Computed properties of CaTaP2 (R-3m)

This crystal was derived from CaZrP2 (R-3m; itself a constructed crystal) by replacing Zr by Ta.

r2SCAN: meta-GGA DFT (our DFT code), gave the structure
PBEsol: plane-wave DFT (our DFT code), relaxed for itself

Computing times, on virtual CPUs of a shared AMD EPYC server
Method | k-points | One run
r2SCAN (our DFT code) | 12×12×12 | 37 s on 1 CPU
r2SCAN (VASP) | 12×12×12 | not given
PBEsol (our DFT code) | 12×12×12 | 24 s on 1 CPU
r2SCAN+SOC (our DFT code) | 12×12×12 | 71 s on 1 CPU
MS0 (VASP) | 12×12×12 | not given
HSE06 (our DFT code) | 10×10×10 | 31 s on 6 CPUs
One run is the wall time to compute the 4-atom cell from scratch, at fixed geometry with those k-points, plus any analysis of its bands, orbitals and charges, which differs between methods.

The formation energy's elemental references include orthorhombic P. The plasma energy is the unscreened one, from the bands' slopes on the Fermi surface, which was sampled on a fine grid of its own, and not on the k-mesh. It is not the plasmon's energy, which is shifted by transitions between bands. Among metals that have been measured, Drude fits to optical data mostly come within 10% of such values for simple and noble metals. They are up to about 40% lower for transition metals and their compounds, and lower still for strongly correlated ones. The mean over directions is a root mean square, and can be far from the value in any one direction: here the values in the basal plane and along c differ by a factor of up to 1.8. Spin-orbit coupling can matter with Ta: in tests on metals with 5d elements, it lowered the plasma energy by 5% typically and 17% at most. The product ρλ of resistivity and mean free path follows from the Fermi surface alone, which was sampled on a fine grid of its own, and not on the k-mesh. It assumes one mean free path λ for all electrons, and gives neither ρ nor λ by itself. The smaller it is, the less resistivity a thin film's or wire's surfaces add. As a guide to real films it is rough: among metals that have been measured, fits to resistivity against thickness match it for some, and are larger for most, at times tenfold. The mean over directions is a harmonic one, and can be far from the value in any one direction: here the values in the basal plane and along c differ by a factor of up to 3.1. Spin-orbit coupling can matter with Ta: in tests on W and Pt, it raised ρλ by 10 to 25%.

Property | r2SCAN | PBEsol
Formation energy (eV/atom) | −1.060 | −0.965
Volume per atom (Å³) | 19.23 | 18.63
Drude plasma energy (mean over directions), in eV | 4.37 | 4.31
Resistivity times mean free path, ρλ (mean over directions), in 10⁻¹⁶ Ω m² | 14.1 | 14.3

It has no band gap in r2SCAN, and the states at the Fermi level are mainly Ta d. It has none in HSE06 either.

At 0 K, PBEsol finds an imaginary vibration in a supercell of 256 atoms, which may only come from too few k-points.

The crystal is trigonal, R-3m (No. 166, hexagonal axes), with a = 3.668 Å, c = 19.804 Å. Its sites are P 6c (0, 0, 0.2391); Ca 3a (0, 0, 0); Ta 3b (0, 0, 1/2).